Relaxed crystal structures

In4SbP3 (I-42m), relaxed in r2SCAN:
{"group": "I-42m", "cell": {"a": 6.07, "c": 12.103}, "sites": [["Sb", "2a", 0, 0, 0], ["P", "2b", 0, 0, 0.5], ["P", "4d", 0, 0.5, 0.25], ["In", "8i", 0.266, 0.266, 0.131]]}

In4SbP3 (P-4m2), relaxed in r2SCAN:
{"group": "P-4m2", "cell": {"a": 4.293, "c": 24.222}, "sites": [["In", "1a", 0, 0, 0], ["Sb", "2g", 0, 0.5, 0.0724], ["In", "2f", 0.5, 0.5, 0.1452], ["P", "2g", 0, 0.5, 0.7955], ["In", "2e", 0, 0, 0.2638], ["P", "2g", 0, 0.5, 0.3228], ["In", "2f", 0.5, 0.5, 0.3819], ["P", "2g", 0, 0.5, 0.5591], ["In", "1d", 0, 0, 0.5]]}

CuSi4P3 (Pc), relaxed in r2SCAN:
{"group": "Pc", "cell": {"a": 6.472, "b": 7.473, "c": 6.46, "beta": 109.27}, "sites": [["Cu", "2a", 0, 0.8725, 0], ["Si", "2a", 0.023, 0.3721, -0.0057], ["Si", "2a", 0.4827, 0.8773, 0.5002], ["Si", "2a", 0.4966, 0.3685, 0.4856], ["Si", "2a", 0.6351, 0.3712, 0.8726], ["P", "2a", 0.1199, 0.8803, 0.3708], ["P", "2a", 0.1251, 0.3701, 0.3681], ["P", "2a", 0.6296, 0.8825, 0.8755]]}

CuSi4P3 (Cc), relaxed in r2SCAN:
{"group": "Cc", "cell": {"a": 7.489, "b": 14.951, "c": 6.471, "beta": 125.46}, "sites": [["Cu", "4a", 0, 0.934, 0], ["Si", "4a", -0.0192, 0.1844, -0.0255], ["Si", "4a", 0.019, 0.4399, 0.0128], ["Si", "4a", 0.0006, 0.6861, -0.0182], ["Si", "4a", 0.866, 0.684, 0.2344], ["P", "4a", 0.8819, 0.9418, 0.252], ["P", "4a", 0.8746, 0.1875, 0.2416], ["P", "4a", 0.8725, 0.4399, 0.2416]]}

CuGe4P3 (Pc), relaxed in r2SCAN:
{"group": "Pc", "cell": {"a": 6.649, "b": 7.674, "c": 6.64, "beta": 109.32}, "sites": [["Cu", "2a", 0, 0.8759, 0], ["Ge", "2a", 0.0244, 0.3714, -0.0062], ["Ge", "2a", 0.4811, 0.8813, 0.4992], ["Ge", "2a", 0.4938, 0.366, 0.4819], ["Ge", "2a", 0.6329, 0.37, 0.8707], ["P", "2a", 0.1134, 0.8863, 0.3626], ["P", "2a", 0.1208, 0.3619, 0.3707], ["P", "2a", 0.6374, 0.8826, 0.8763]]}
